Relaxed structures from a DFT study of Si on an outer site of N in free-standing monolayer WSi2N4

They can include metastable forms and reference structures, such as a clean host or a free molecule. Learned potentials proposed many of the starting structures, and made any amorphous part.

A slab (N143Si73W36, charge +2, net moment 1 μB), relaxed in r2SCAN+rVV10:
252
Lattice="17.354 0 0 -8.677 15.029 0 0 0 23" pbc="T T F"
N 1.446 0.835 7.513
N 4.331 0.837 7.499
N 7.225 0.836 7.479
N 10.123 0.834 7.467
N 13.021 0.836 7.478
N 15.915 0.837 7.499
N 0.003 3.333 7.498
N 2.89 3.333 7.499
N 5.781 3.338 7.475
N 8.676 3.339 7.464
N 11.571 3.339 7.464
N 14.466 3.338 7.475
N -1.444 5.84 7.478
N 1.446 5.837 7.484
N 4.336 5.84 7.478
N 7.229 5.845 7.464
N 10.123 5.845 7.458
N 13.018 5.845 7.464
N 0 8.347 7.476
N 2.892 8.347 7.477
N -2.891 8.351 7.467
N 5.784 8.351 7.467
N 8.677 8.352 7.464
N 11.57 8.352 7.464
N -4.341 10.859 7.478
N -1.448 10.857 7.477
N 1.446 10.855 7.475
N 4.341 10.857 7.476
N 7.234 10.859 7.478
N 10.123 10.859 7.475
N -5.789 13.365 7.499
N -2.899 13.364 7.485
N -0.003 13.361 7.477
N 2.895 13.361 7.477
N 5.792 13.364 7.484
N 8.682 13.365 7.498
Si 8.676 1.67 7.944
Si 11.571 1.669 7.944
Si 7.229 4.174 7.942
Si 10.123 4.175 7.936
Si 13.018 4.174 7.941
Si -2.891 6.68 7.944
Si 5.783 6.68 7.944
Si 8.677 6.68 7.936
Si 11.57 6.68 7.937
Si -4.338 9.186 7.944
Si -1.446 9.185 7.949
Si 4.339 9.185 7.949
Si 7.231 9.186 7.944
Si 10.123 9.187 7.942
Si 1.446 14.195 7.949
Si 0.003 1.669 7.992
Si 2.89 1.669 7.992
Si 5.78 1.671 7.962
Si 14.466 1.671 7.961
Si -1.444 4.171 7.961
Si 1.446 4.17 7.975
Si 4.337 4.171 7.961
Si 0.001 6.677 7.956
Si 2.891 6.676 7.956
Si 1.446 9.184 7.952
Si -5.787 11.693 7.961
Si -2.895 11.693 7.956
Si -0.001 11.69 7.952
Si 2.893 11.69 7.952
Si 5.787 11.693 7.956
Si 8.68 11.694 7.961
Si -7.231 14.198 7.992
Si -4.343 14.197 7.975
Si -1.45 14.195 7.956
Si 4.342 14.196 7.956
Si 7.235 14.197 7.975
N 0.01 1.666 9.737
N 2.884 1.664 9.738
N 5.777 1.675 9.704
N 8.68 1.667 9.686
N 11.567 1.666 9.686
N 14.468 1.675 9.704
N -1.446 4.166 9.704
N 1.445 4.171 9.718
N 4.34 4.167 9.704
N 7.229 4.173 9.683
N 10.123 4.178 9.679
N 13.019 4.175 9.683
N -2.891 6.684 9.686
N 0.005 6.677 9.698
N 2.889 6.675 9.698
N 5.782 6.684 9.686
N 8.68 6.679 9.679
N 11.568 6.678 9.679
N -4.333 9.185 9.686
N -1.447 9.183 9.692
N 1.445 9.188 9.695
N 4.341 9.185 9.692
N 7.227 9.183 9.686
N 10.123 9.188 9.683
N -5.792 11.693 9.704
N -2.895 11.695 9.698
N 0.003 11.689 9.695
N 2.89 11.688 9.695
N 5.785 11.695 9.698
N 8.686 11.694 9.704
N -7.232 14.205 9.738
N -4.342 14.198 9.718
N -1.451 14.192 9.698
N 1.445 14.197 9.692
N 4.344 14.194 9.698
N 7.235 14.196 9.718
W 8.676 0 10.937
W 11.57 -0.001 10.937
W 14.462 0.003 10.95
W 7.236 2.506 10.931
W 10.124 2.508 10.927
W 13.01 2.507 10.931
W -2.895 5.014 10.931
W 5.789 5.014 10.931
W 8.677 5.01 10.924
W 11.57 5.009 10.924
W -1.445 7.514 10.937
W 1.447 7.518 10.943
W 4.337 7.515 10.937
W 7.233 7.513 10.927
W 10.124 7.515 10.924
W 13.013 7.514 10.927
W -5.783 10.014 10.931
W -2.891 10.022 10.937
W -0.002 10.019 10.939
W 2.894 10.018 10.939
W 5.785 10.021 10.937
W 8.675 10.015 10.931
W -1.444 12.523 10.943
W 1.447 12.527 10.939
W 4.336 12.524 10.943
W 7.233 12.522 10.95
W 0.001 0.002 10.991
W 2.891 0.001 10.992
W 5.786 0.003 10.95
W -1.443 2.503 10.967
W 1.447 2.504 10.991
W 4.335 2.504 10.968
W -0.003 5.01 10.95
W 2.895 5.009 10.95
W -7.23 12.528 10.968
W -4.341 12.523 10.95
N 5.804 1.682 12.183
N 8.686 1.673 12.175
N 11.562 1.672 12.174
N 14.441 1.681 12.183
N -1.465 4.186 12.183
N 1.445 4.193 12.202
N 4.359 4.188 12.183
N 7.237 4.177 12.172
N 10.123 4.181 12.169
N 13.011 4.179 12.172
N -2.899 6.686 12.175
N 0.001 6.684 12.188
N 2.893 6.682 12.187
N 5.79 6.686 12.174
N 8.683 6.678 12.169
N 11.565 6.676 12.169
N -4.336 9.177 12.174
N -1.449 9.182 12.182
N 1.445 9.19 12.186
N 4.343 9.184 12.182
N 7.229 9.176 12.174
N 10.123 9.179 12.172
N -5.784 11.666 12.183
N -2.891 11.688 12.188
N 0.005 11.688 12.186
N 2.889 11.687 12.186
N 5.781 11.688 12.187
N 8.677 11.667 12.183
N -4.323 14.187 12.202
N -1.443 14.193 12.188
N 1.445 14.199 12.182
N 4.336 14.194 12.187
N 7.216 14.184 12.202
N 0.01 1.666 12.251
N 2.884 1.664 12.251
N -7.233 14.205 12.251
Si 5.818 1.675 13.928
Si 8.688 1.672 13.92
Si 11.559 1.672 13.92
Si 14.429 1.675 13.928
Si -1.466 4.201 13.927
Si 4.359 4.202 13.928
Si 7.239 4.18 13.918
Si 10.123 4.178 13.913
Si 13.007 4.18 13.918
Si -2.899 6.688 13.92
Si -0.002 6.685 13.935
Si 2.894 6.685 13.935
Si 5.792 6.688 13.919
Si 8.68 6.678 13.913
Si 11.567 6.678 13.913
Si -4.335 9.175 13.92
Si -1.446 9.185 13.928
Si 1.446 9.187 13.931
Si 4.338 9.185 13.928
Si 7.228 9.174 13.919
Si 10.123 9.175 13.918
Si -5.772 11.659 13.928
Si -2.889 11.686 13.935
Si 0.002 11.689 13.931
Si 2.891 11.689 13.931
Si 5.781 11.686 13.935
Si 8.665 11.659 13.927
Si -1.441 14.194 13.935
Si 1.446 14.194 13.928
Si 4.333 14.194 13.935
Si 1.447 4.184 13.955
Si -4.331 14.19 13.955
Si 7.224 14.19 13.955
Si -0.016 1.68 14.06
Si 2.909 1.68 14.061
Si -7.231 14.176 14.06
N 4.424 0.83 14.404
N 7.261 0.837 14.4
N 10.123 0.835 14.398
N 12.986 0.837 14.401
N 15.823 0.83 14.403
N 8.684 3.344 14.39
N 11.563 3.343 14.39
N -0.037 3.417 14.404
N 2.931 3.417 14.404
N 5.804 3.351 14.396
N 14.443 3.351 14.396
N 7.237 5.849 14.389
N 10.124 5.845 14.389
N 13.01 5.849 14.39
N -1.462 5.87 14.4
N 1.446 5.867 14.412
N 4.355 5.87 14.4
N -2.892 8.35 14.398
N 5.785 8.35 14.398
N 8.677 8.342 14.39
N 11.57 8.342 14.39
N -0.001 8.356 14.404
N 2.893 8.356 14.403
N -4.324 10.828 14.401
N 7.217 10.828 14.4
N 10.123 10.833 14.396
N -1.441 10.851 14.403
N 1.446 10.855 14.406
N 4.333 10.851 14.404
N -5.737 13.289 14.404
N -2.874 13.349 14.413
N 5.766 13.349 14.413
N 8.629 13.288 14.404
N 0.006 13.357 14.404
N 2.887 13.357 14.403
Si 1.447 0.835 15.542

A slab (N143Si73W36, charge +1), relaxed in r2SCAN+rVV10:
252
Lattice="17.354 0 0 -8.677 15.029 0 0 0 23" pbc="T T F"
N 1.446 0.835 7.515
N 4.331 0.837 7.499
N 7.225 0.836 7.478
N 10.123 0.834 7.468
N 13.021 0.836 7.477
N 15.915 0.837 7.499
N 0.003 3.333 7.499
N 2.89 3.333 7.499
N 5.781 3.338 7.477
N 8.676 3.339 7.463
N 11.571 3.339 7.463
N 14.466 3.338 7.477
N -1.444 5.84 7.477
N 1.446 5.837 7.486
N 4.336 5.84 7.477
N 7.229 5.845 7.463
N 10.123 5.845 7.459
N 13.018 5.845 7.463
N 0 8.347 7.476
N 2.892 8.347 7.475
N -2.891 8.351 7.468
N 5.784 8.35 7.468
N 8.676 8.352 7.463
N 11.57 8.352 7.463
N -4.342 10.859 7.478
N -1.449 10.857 7.476
N 1.446 10.855 7.476
N 4.341 10.857 7.475
N 7.234 10.859 7.477
N 10.123 10.859 7.477
N -5.789 13.365 7.499
N -2.899 13.364 7.486
N -0.003 13.361 7.476
N 2.895 13.361 7.475
N 5.791 13.364 7.486
N 8.682 13.365 7.499
Si 7.229 4.174 7.949
Si 10.123 4.174 7.944
Si 13.017 4.174 7.949
Si 8.676 6.68 7.944
Si 11.57 6.68 7.944
Si 10.123 9.187 7.949
Si 0.002 1.669 8.001
Si 2.89 1.669 8.001
Si 5.78 1.67 7.97
Si 8.675 1.67 7.952
Si 11.571 1.67 7.952
Si 14.466 1.67 7.97
Si -1.444 4.171 7.97
Si 1.446 4.17 7.984
Si 4.336 4.171 7.97
Si -2.891 6.679 7.952
Si 0.001 6.677 7.964
Si 2.891 6.676 7.964
Si 5.783 6.679 7.952
Si -4.339 9.187 7.952
Si -1.446 9.185 7.957
Si 1.446 9.184 7.96
Si 4.338 9.185 7.957
Si 7.231 9.187 7.952
Si -5.787 11.694 7.97
Si -2.895 11.692 7.964
Si -0.001 11.69 7.96
Si 2.893 11.69 7.96
Si 5.787 11.692 7.963
Si 8.679 11.694 7.97
Si -7.231 14.197 8.001
Si -4.344 14.197 7.985
Si -1.45 14.196 7.964
Si 1.446 14.195 7.957
Si 4.342 14.196 7.964
Si 7.236 14.197 7.984
N 0.006 1.667 9.741
N 2.887 1.667 9.742
N 5.778 1.671 9.708
N 8.677 1.668 9.69
N 11.569 1.668 9.69
N 14.469 1.671 9.708
N -1.443 4.169 9.708
N 1.446 4.167 9.722
N 4.336 4.169 9.708
N 7.231 4.175 9.687
N 10.123 4.175 9.682
N 13.015 4.175 9.687
N -2.891 6.681 9.69
N 0.001 6.678 9.702
N 2.891 6.678 9.702
N 5.783 6.681 9.689
N 8.677 6.68 9.682
N 11.57 6.68 9.682
N -4.337 9.186 9.69
N -1.445 9.186 9.695
N 1.446 9.185 9.698
N 4.337 9.186 9.695
N 7.229 9.186 9.689
N 10.123 9.185 9.687
N -5.789 11.696 9.708
N -2.893 11.692 9.702
N -0.001 11.69 9.698
N 2.893 11.69 9.698
N 5.785 11.692 9.702
N 8.681 11.695 9.708
N -7.231 14.201 9.742
N -4.346 14.199 9.723
N -1.449 14.194 9.702
N 1.446 14.193 9.695
N 4.341 14.194 9.702
N 7.238 14.199 9.722
W 8.678 0 10.94
W 11.568 0 10.94
W 7.234 2.508 10.935
W 10.123 2.506 10.93
W 13.012 2.508 10.935
W 5.788 5.012 10.935
W 8.679 5.011 10.927
W 11.568 5.011 10.927
W 14.458 5.012 10.935
W -4.339 7.515 10.93
W -1.446 7.516 10.94
W 1.446 7.515 10.946
W 4.339 7.516 10.94
W 7.231 7.515 10.93
W 10.123 7.513 10.927
W -2.892 10.019 10.94
W 0 10.02 10.943
W 2.892 10.02 10.943
W 5.784 10.019 10.94
W 8.678 10.016 10.935
W 11.569 10.016 10.935
W -1.446 12.525 10.946
W 1.446 12.524 10.943
W 4.338 12.524 10.946
W 0.004 0.003 10.995
W 2.889 0.003 10.995
W 5.786 0.001 10.954
W 14.46 0.001 10.954
W -1.444 2.504 10.972
W 1.446 2.501 10.995
W 4.336 2.504 10.972
W -0.001 5.011 10.954
W 2.893 5.011 10.954
W -7.231 12.528 10.972
W -4.338 12.524 10.954
W 7.23 12.523 10.954
N 5.806 1.677 12.186
N 8.683 1.674 12.178
N 11.564 1.674 12.178
N 14.441 1.677 12.186
N -1.463 4.19 12.186
N 1.446 4.189 12.205
N 4.355 4.19 12.186
N 7.239 4.18 12.175
N 10.123 4.177 12.172
N 13.008 4.18 12.175
N -2.899 6.683 12.178
N -0.003 6.685 12.191
N 2.895 6.685 12.191
N 5.791 6.683 12.177
N 8.679 6.679 12.172
N 11.567 6.679 12.172
N -4.339 9.178 12.178
N -1.447 9.185 12.186
N 1.446 9.187 12.189
N 4.339 9.185 12.185
N 7.231 9.178 12.177
N 10.123 9.175 12.175
N -5.78 11.668 12.186
N -2.89 11.685 12.191
N 0.001 11.689 12.189
N 2.891 11.689 12.189
N 5.782 11.684 12.19
N 8.672 11.668 12.186
N -4.327 14.188 12.205
N -1.44 14.195 12.191
N 1.446 14.195 12.186
N 4.332 14.195 12.191
N 7.219 14.187 12.204
N 0.004 1.668 12.254
N 2.888 1.668 12.254
N -7.231 14.199 12.254
Si 5.818 1.674 13.927
Si 8.687 1.672 13.919
Si 11.559 1.672 13.919
Si 14.429 1.674 13.927
Si -1.466 4.202 13.927
Si 4.358 4.202 13.927
Si 7.239 4.18 13.917
Si 10.123 4.178 13.912
Si 13.007 4.18 13.917
Si -2.899 6.688 13.919
Si -0.002 6.685 13.934
Si 2.894 6.685 13.934
Si 5.792 6.688 13.918
Si 8.679 6.679 13.912
Si 11.567 6.679 13.912
Si -4.335 9.175 13.919
Si -1.445 9.185 13.927
Si 1.446 9.186 13.93
Si 4.338 9.185 13.927
Si 7.228 9.175 13.918
Si 10.123 9.175 13.917
Si -5.771 11.659 13.927
Si -2.889 11.685 13.934
Si 0.001 11.689 13.93
Si 2.891 11.689 13.93
Si 5.781 11.685 13.934
Si 8.664 11.659 13.926
Si -1.441 14.194 13.934
Si 1.446 14.194 13.927
Si 4.333 14.194 13.934
Si 1.447 4.183 13.954
Si -4.332 14.191 13.954
Si 7.224 14.191 13.954
Si -0.016 1.68 14.059
Si 2.909 1.68 14.06
Si -7.231 14.175 14.06
N 4.425 0.83 14.411
N 7.261 0.837 14.408
N 10.123 0.835 14.404
N 12.985 0.837 14.408
N 15.821 0.83 14.411
N 8.684 3.344 14.397
N 11.563 3.344 14.397
N -0.038 3.418 14.41
N 2.931 3.419 14.411
N 5.804 3.351 14.401
N 14.443 3.351 14.401
N 7.237 5.849 14.397
N 10.123 5.845 14.395
N 13.009 5.849 14.397
N -1.462 5.871 14.408
N 1.446 5.867 14.417
N 4.355 5.871 14.407
N -2.892 8.35 14.404
N 5.785 8.35 14.403
N 8.677 8.342 14.397
N 11.57 8.342 14.397
N -0.001 8.356 14.411
N 2.893 8.357 14.411
N -4.324 10.828 14.408
N 7.217 10.828 14.407
N 10.123 10.832 14.401
N -1.441 10.851 14.411
N 1.446 10.855 14.412
N 4.333 10.851 14.411
N -5.736 13.287 14.411
N -2.873 13.349 14.417
N 5.766 13.349 14.417
N 8.629 13.287 14.411
N 0.006 13.357 14.411
N 2.886 13.357 14.411
Si 1.447 0.835 15.541

A slab (N143Si73W36, net moment 1 μB), relaxed in r2SCAN+rVV10:
252
Lattice="17.354 0 0 -8.677 15.029 0 0 0 23" pbc="T T F"
N 1.446 0.835 7.517
N 4.331 0.837 7.5
N 7.225 0.836 7.478
N 10.123 0.834 7.469
N 13.021 0.836 7.478
N 15.915 0.837 7.5
N 0.003 3.333 7.5
N 2.89 3.333 7.5
N 5.781 3.338 7.478
N 8.676 3.339 7.464
N 11.571 3.339 7.464
N 14.466 3.338 7.478
N -1.444 5.84 7.478
N 1.446 5.837 7.487
N 4.336 5.84 7.478
N 7.229 5.844 7.463
N 10.123 5.845 7.459
N 13.017 5.845 7.464
N 0 8.347 7.476
N 2.892 8.347 7.476
N -2.891 8.35 7.469
N 5.784 8.35 7.469
N 8.676 8.352 7.463
N 11.57 8.352 7.463
N -4.342 10.859 7.478
N -1.448 10.857 7.476
N 1.446 10.855 7.477
N 4.341 10.857 7.476
N 7.234 10.859 7.478
N 10.123 10.859 7.478
N -5.789 13.365 7.5
N -2.899 13.364 7.487
N -0.003 13.361 7.476
N 2.895 13.361 7.476
N 5.791 13.364 7.487
N 8.682 13.365 7.5
Si 0.002 1.669 8.01
Si 2.89 1.669 8.01
Si 5.78 1.67 7.979
Si 8.675 1.67 7.961
Si 11.571 1.67 7.96
Si 14.466 1.67 7.979
Si -1.444 4.171 7.979
Si 1.446 4.169 7.994
Si 4.336 4.171 7.979
Si 7.229 4.174 7.958
Si 10.123 4.174 7.953
Si 13.017 4.174 7.958
Si -2.891 6.679 7.96
Si 0.001 6.676 7.973
Si 2.891 6.676 7.972
Si 5.783 6.679 7.96
Si 8.676 6.68 7.953
Si 11.57 6.68 7.953
Si -4.339 9.186 7.96
Si -1.446 9.185 7.966
Si 1.446 9.184 7.969
Si 4.338 9.185 7.966
Si 7.231 9.186 7.96
Si 10.123 9.187 7.958
Si -5.787 11.694 7.979
Si -2.895 11.692 7.973
Si -0.001 11.69 7.969
Si 2.893 11.69 7.969
Si 5.787 11.692 7.972
Si 8.679 11.694 7.979
Si -7.231 14.197 8.01
Si -4.344 14.197 7.994
Si -1.45 14.196 7.973
Si 1.446 14.195 7.966
Si 4.342 14.196 7.973
Si 7.236 14.197 7.994
N 0.006 1.667 9.747
N 2.887 1.667 9.747
N 5.778 1.671 9.713
N 8.677 1.668 9.694
N 11.569 1.668 9.694
N 14.469 1.671 9.713
N -1.443 4.169 9.713
N 1.446 4.166 9.728
N 4.336 4.169 9.713
N 7.231 4.175 9.691
N 10.123 4.175 9.687
N 13.015 4.175 9.691
N -2.891 6.681 9.694
N 0.001 6.678 9.706
N 2.891 6.678 9.706
N 5.783 6.681 9.694
N 8.677 6.68 9.686
N 11.57 6.68 9.687
N -4.337 9.186 9.694
N -1.445 9.186 9.7
N 1.446 9.184 9.703
N 4.337 9.186 9.7
N 7.229 9.186 9.694
N 10.123 9.184 9.691
N -5.789 11.695 9.713
N -2.894 11.692 9.707
N -0.001 11.69 9.703
N 2.893 11.69 9.703
N 5.786 11.692 9.706
N 8.681 11.695 9.713
N -7.231 14.201 9.747
N -4.346 14.199 9.728
N -1.449 14.195 9.707
N 1.446 14.193 9.7
N 4.341 14.195 9.707
N 7.239 14.199 9.728
W 8.678 0.001 10.948
W 11.569 0.001 10.948
W 7.234 2.508 10.943
W 10.123 2.506 10.938
W 13.012 2.508 10.943
W 5.789 5.012 10.943
W 8.679 5.011 10.935
W 11.568 5.011 10.935
W 14.458 5.012 10.943
W -4.339 7.514 10.938
W -1.447 7.516 10.948
W 4.339 7.516 10.948
W 7.232 7.514 10.938
W 10.123 7.513 10.935
W -2.892 10.019 10.948
W 5.784 10.019 10.948
W 8.678 10.015 10.942
W 11.569 10.016 10.943
W 0.003 0.002 11.003
W 2.889 0.003 11.003
W 5.785 0.001 10.962
W 14.461 0.001 10.962
W -1.444 2.504 10.979
W 1.446 2.501 11.003
W 4.336 2.504 10.98
W -0.001 5.011 10.962
W 2.893 5.011 10.962
W 1.446 7.515 10.954
W 0 10.02 10.95
W 2.892 10.02 10.95
W -7.231 12.527 10.979
W -4.339 12.524 10.962
W -1.446 12.525 10.954
W 1.446 12.524 10.95
W 4.338 12.525 10.954
W 7.231 12.523 10.962
N 5.806 1.678 12.197
N 8.683 1.675 12.189
N 11.564 1.675 12.188
N 14.44 1.678 12.197
N -1.463 4.19 12.197
N 1.446 4.189 12.216
N 4.356 4.19 12.197
N 7.239 4.18 12.186
N 10.123 4.178 12.183
N 13.007 4.18 12.186
N -2.899 6.683 12.188
N -0.003 6.685 12.201
N 2.896 6.685 12.201
N 5.791 6.683 12.188
N 8.679 6.679 12.182
N 11.567 6.679 12.183
N -4.339 9.178 12.188
N -1.447 9.184 12.196
N 1.446 9.186 12.199
N 4.339 9.184 12.196
N 7.232 9.178 12.188
N 10.123 9.175 12.186
N -5.78 11.667 12.197
N -2.89 11.684 12.202
N 0.001 11.689 12.199
N 2.891 11.689 12.199
N 5.782 11.684 12.201
N 8.673 11.667 12.197
N -4.327 14.188 12.216
N -1.44 14.195 12.202
N 1.446 14.195 12.196
N 4.332 14.195 12.202
N 7.219 14.187 12.216
N 0.003 1.669 12.267
N 2.889 1.669 12.267
N -7.231 14.198 12.267
Si 5.818 1.674 13.934
Si 8.687 1.672 13.926
Si 11.559 1.672 13.926
Si 14.428 1.674 13.934
Si -1.466 4.202 13.934
Si 4.359 4.203 13.934
Si 7.239 4.18 13.924
Si 10.123 4.178 13.919
Si 13.007 4.18 13.924
Si -2.899 6.688 13.925
Si -0.002 6.685 13.941
Si 2.895 6.685 13.941
Si 5.792 6.688 13.925
Si 8.679 6.679 13.919
Si 11.567 6.679 13.919
Si -4.335 9.175 13.925
Si -1.445 9.185 13.934
Si 1.446 9.186 13.937
Si 4.338 9.185 13.934
Si 7.227 9.175 13.925
Si 10.123 9.175 13.924
Si -5.771 11.659 13.934
Si -2.889 11.685 13.941
Si 0.001 11.689 13.937
Si 2.891 11.689 13.937
Si 5.781 11.685 13.941
Si 8.663 11.658 13.933
Si -1.441 14.194 13.941
Si 1.446 14.194 13.934
Si 4.333 14.194 13.941
Si 1.446 4.183 13.961
Si -4.331 14.19 13.961
Si 7.223 14.19 13.961
Si -0.02 1.682 14.065
Si 2.913 1.683 14.065
Si -7.231 14.17 14.065
N 4.427 0.829 14.426
N 7.262 0.836 14.422
N 10.123 0.835 14.418
N 12.984 0.836 14.422
N 15.819 0.829 14.426
N 8.684 3.344 14.412
N 11.562 3.344 14.412
N -0.039 3.42 14.426
N 2.931 3.42 14.426
N 5.804 3.352 14.416
N 14.442 3.351 14.416
N 7.237 5.849 14.412
N 10.123 5.845 14.409
N 13.009 5.849 14.412
N -1.463 5.871 14.422
N 1.446 5.868 14.432
N 4.355 5.872 14.422
N -2.892 8.35 14.418
N 5.784 8.35 14.418
N 8.677 8.342 14.412
N 11.57 8.342 14.412
N -0.001 8.357 14.426
N 2.893 8.357 14.426
N -4.324 10.827 14.422
N 7.216 10.827 14.422
N 10.123 10.832 14.415
N -1.441 10.851 14.426
N 1.446 10.855 14.426
N 4.333 10.851 14.426
N -5.735 13.286 14.426
N -2.873 13.348 14.432
N 5.765 13.348 14.432
N 8.627 13.286 14.426
N 0.006 13.357 14.426
N 2.886 13.357 14.426
Si 1.446 0.835 15.541

A slab (N143Si73W36, net moment 1 μB), relaxed in HSE06:
252
Lattice="17.3367 0 0 -8.6683 15.014 0 0 0 23" pbc="T T F"
N 1.445 0.834 7.526
N 4.327 0.835 7.509
N 7.218 0.834 7.487
N 10.113 0.833 7.477
N 13.008 0.834 7.487
N 15.899 0.835 7.51
N 0.003 3.329 7.51
N 2.887 3.329 7.51
N 5.775 3.334 7.486
N 8.667 3.335 7.472
N 11.559 3.335 7.472
N 14.451 3.334 7.487
N -1.442 5.834 7.487
N 1.445 5.831 7.496
N 4.332 5.834 7.487
N 7.222 5.838 7.472
N 10.113 5.839 7.467
N 13.005 5.838 7.472
N -2.888 8.342 7.477
N 0.001 8.338 7.485
N 2.889 8.338 7.485
N 5.778 8.342 7.477
N 8.668 8.343 7.471
N 11.558 8.343 7.471
N -4.337 10.848 7.487
N -1.447 10.845 7.485
N 1.445 10.843 7.485
N 4.336 10.845 7.485
N 7.227 10.848 7.487
N 10.113 10.848 7.486
N -2.896 13.35 7.496
N -0.003 13.347 7.485
N 2.892 13.347 7.485
N 5.786 13.35 7.496
N -5.784 13.352 7.509
N 8.673 13.352 7.509
Si 0.003 1.667 8.02
Si 2.887 1.667 8.02
Si 5.774 1.668 7.988
Si 8.667 1.667 7.969
Si 11.559 1.667 7.969
Si 14.452 1.668 7.989
Si -1.442 4.167 7.989
Si 1.445 4.165 8.004
Si 4.332 4.167 7.988
Si 7.222 4.169 7.966
Si 10.113 4.17 7.961
Si 13.004 4.17 7.967
Si -2.888 6.672 7.969
Si 0.001 6.669 7.981
Si 2.889 6.669 7.981
Si 5.777 6.672 7.969
Si 8.668 6.673 7.961
Si 11.558 6.673 7.961
Si -4.334 9.177 7.969
Si -1.445 9.175 7.974
Si 1.445 9.174 7.977
Si 4.334 9.175 7.974
Si 7.224 9.177 7.969
Si 10.113 9.177 7.966
Si -5.781 11.682 7.988
Si -2.892 11.68 7.981
Si -0.001 11.678 7.977
Si 2.891 11.678 7.977
Si 5.782 11.68 7.981
Si 8.671 11.682 7.988
Si -7.224 14.183 8.02
Si -4.339 14.183 8.003
Si -1.448 14.181 7.982
Si 1.445 14.18 7.975
Si 4.338 14.181 7.982
Si 7.229 14.183 8.003
N 5.772 1.669 9.721
N 8.668 1.666 9.702
N 11.558 1.666 9.702
N 14.455 1.669 9.722
N -1.442 4.164 9.722
N 1.445 4.161 9.737
N 4.331 4.164 9.721
N 7.224 4.171 9.699
N 10.113 4.17 9.694
N 13.002 4.171 9.699
N -2.888 6.674 9.702
N 0.001 6.67 9.715
N 2.888 6.67 9.715
N 5.777 6.674 9.702
N 8.668 6.673 9.694
N 11.558 6.673 9.694
N -4.332 9.176 9.702
N -1.443 9.176 9.708
N 1.445 9.175 9.711
N 4.333 9.176 9.708
N 7.222 9.176 9.702
N 10.113 9.175 9.699
N -5.783 11.684 9.721
N -2.891 11.68 9.715
N -0.001 11.678 9.711
N 2.89 11.678 9.711
N 5.78 11.68 9.715
N 8.673 11.683 9.721
N -4.342 14.185 9.736
N -1.447 14.18 9.715
N 1.445 14.179 9.708
N 4.337 14.18 9.715
N 7.232 14.185 9.737
N 0.006 1.665 9.757
N 2.884 1.665 9.756
N -7.224 14.187 9.756
W 8.669 0 10.948
W 11.557 0 10.948
W 7.227 2.505 10.942
W 10.113 2.503 10.937
W 12.999 2.505 10.942
W 5.783 5.006 10.942
W 8.67 5.005 10.934
W 11.556 5.006 10.934
W 14.443 5.006 10.942
W -4.335 7.507 10.937
W -1.445 7.508 10.947
W 4.335 7.508 10.947
W 7.224 7.506 10.937
W 10.113 7.505 10.934
W -2.889 10.009 10.947
W 0 10.009 10.95
W 2.889 10.009 10.95
W 5.779 10.009 10.947
W 8.669 10.005 10.942
W 11.557 10.005 10.942
W 0.003 0.002 11.004
W 2.886 0.002 11.004
W 5.78 0.001 10.962
W 14.446 0.001 10.962
W -1.442 2.501 10.98
W 1.445 2.498 11.004
W 4.332 2.501 10.979
W -0.001 5.005 10.962
W 2.891 5.005 10.962
W 1.445 7.507 10.954
W -7.223 12.514 10.979
W -4.334 12.511 10.962
W -1.445 12.512 10.954
W 1.445 12.511 10.95
W 4.334 12.512 10.954
W 7.224 12.51 10.962
N 5.801 1.676 12.189
N 8.674 1.673 12.179
N 11.552 1.673 12.179
N 14.425 1.676 12.189
N -1.462 4.186 12.189
N 1.445 4.185 12.208
N 4.351 4.185 12.189
N 7.232 4.175 12.177
N 10.113 4.173 12.173
N 12.994 4.175 12.177
N -2.896 6.676 12.179
N -0.003 6.678 12.193
N 2.893 6.678 12.192
N 5.786 6.676 12.179
N 8.671 6.672 12.173
N 11.555 6.672 12.173
N -4.335 9.168 12.179
N -1.446 9.175 12.187
N 1.445 9.177 12.19
N 4.335 9.175 12.187
N 7.225 9.168 12.179
N 10.113 9.165 12.176
N -5.774 11.655 12.188
N -2.887 11.672 12.193
N 0.001 11.677 12.19
N 2.888 11.677 12.19
N 5.776 11.672 12.192
N 8.664 11.655 12.188
N -4.322 14.173 12.208
N -1.439 14.18 12.193
N 1.445 14.181 12.187
N 4.328 14.18 12.193
N 7.211 14.173 12.208
N 0.002 1.667 12.258
N 2.888 1.667 12.258
N -7.223 14.182 12.258
Si 5.813 1.672 13.925
Si 8.679 1.67 13.916
Si 11.547 1.67 13.916
Si 14.413 1.672 13.925
Si -1.465 4.198 13.925
Si 4.354 4.197 13.925
Si 7.232 4.175 13.914
Si 10.113 4.173 13.909
Si 12.994 4.176 13.914
Si -2.897 6.681 13.916
Si -0.002 6.678 13.932
Si 2.892 6.678 13.932
Si 5.786 6.681 13.916
Si 8.671 6.672 13.909
Si 11.555 6.672 13.909
Si -4.331 9.165 13.916
Si -1.444 9.176 13.924
Si 1.445 9.177 13.927
Si 4.334 9.176 13.924
Si 7.22 9.165 13.916
Si 10.113 9.165 13.914
Si -5.765 11.646 13.925
Si 8.655 11.647 13.925
Si -2.886 11.673 13.932
Si 0.001 11.677 13.928
Si 2.888 11.677 13.928
Si 5.776 11.673 13.932
Si -1.439 14.179 13.932
Si 1.445 14.179 13.925
Si 4.329 14.179 13.932
Si 1.445 4.178 13.953
Si -4.328 14.176 13.953
Si 7.217 14.177 13.953
Si -0.023 1.682 14.056
Si 2.912 1.681 14.055
Si -7.223 14.154 14.054
N 4.423 0.828 14.418
N 7.255 0.835 14.413
N 10.113 0.834 14.409
N 12.971 0.835 14.414
N 15.803 0.829 14.419
N 5.799 3.348 14.406
N 8.675 3.34 14.402
N 11.551 3.34 14.403
N 14.427 3.348 14.407
N -0.039 3.417 14.418
N 2.929 3.415 14.418
N 7.23 5.843 14.402
N 10.113 5.839 14.399
N 12.996 5.843 14.402
N -1.461 5.865 14.413
N 1.445 5.861 14.423
N 4.351 5.865 14.413
N -2.889 8.341 14.409
N 0 8.348 14.416
N 2.89 8.348 14.416
N 5.779 8.341 14.408
N 8.668 8.333 14.402
N 11.558 8.333 14.402
N -4.319 10.816 14.413
N -1.439 10.84 14.416
N 1.445 10.843 14.417
N 4.329 10.84 14.416
N 7.209 10.816 14.413
N 10.113 10.821 14.406
N -5.729 13.271 14.418
N -2.87 13.335 14.423
N 0.006 13.343 14.417
N 2.883 13.343 14.417
N 5.76 13.335 14.423
N 8.62 13.273 14.418
Si 1.445 0.833 15.533
